Crystal record: Sr2CdP2 (Cmc21)

This crystal was derived from Sr2CdSb2 (Cmc21; itself a constructed crystal) by replacing Sb by P.

We optimised the atoms and lattice with plane-wave HSE06 in our DFT code, keeping the symmetry. We then ran the hybrid DD-r2SCANH+SOC (our DFT code) on the result. For comparison we relaxed it with r2SCAN (our DFT code).

Computing times, on virtual CPUs of a shared AMD EPYC server
Method | k-points | One run
HSE06 (our DFT code) | 5×3×5 | 90 s on 2 CPUs
r2SCAN (our DFT code) | 6×4×6 | 1.7 min on 1 CPU
LAK (VASP) | 6×4×6 | not given
MS0 (VASP) | 6×4×6 | not given
DD-r2SCANH+SOC (our DFT code) | 3×2×3 | 2.3 min on 4 CPUs
One run is the wall time to compute the 10-atom cell from scratch, at fixed geometry with those k-points, plus any analysis of its bands, orbitals and charges, which differs between methods. One run of DD-r2SCANH+SOC (our DFT code) leaves out the run for its permittivity. Semilocal runs correct the energies, forces and stresses of HSE06 (our DFT code) for a coarse k-mesh, and a single run's time leaves them out.

The formation energy's elemental references include orthorhombic P. DD-r2SCANH is a dielectric-dependent global hybrid on r2SCAN, whose share of exact exchange is 1/ε∞. By the cell's electronic permittivity in r2SCAN, 1/ε∞ is 12.5%.

The crystal is orthorhombic (Cmc21). Its primitive cell in extended XYZ format, in Å:
10
Lattice="4.3377 0 0 0 0 7.5446 2.1688 -8.2693 0" pbc="T T T"
Sr 2.169 -7.647 3.77
Sr 4.338 -0.623 7.542
Sr 2.169 -4.908 6.368
Sr 4.338 -3.361 2.596
Cd 2.169 -1.588 4.932
Cd 4.338 -6.682 1.16
P 2.169 -5.381 1.825
P 4.338 -2.888 5.598
P 2.169 -1.001 2.248
P 4.338 -7.268 6.021

At 0 K, HSE06 finds no imaginary vibration at the zone centre.

Property | HSE06 | r2SCAN | DD-r2SCANH+SOC
Band gap (eV) | 1.62 | 1.31 | 1.91
Formation energy (eV/atom) | −1.019 | −1.099 | n/a
Volume per atom (Å³) | 27.06 | 27.11 | n/a
Harmonic-mean electron mass (m_e) | n/a | 0.190 | n/a
Harmonic-mean hole mass (m_e) | n/a | 0.38 | n/a

In HSE06 the gap is direct. LDA in the program GPAW disagrees on the band gap, giving 0.74 eV.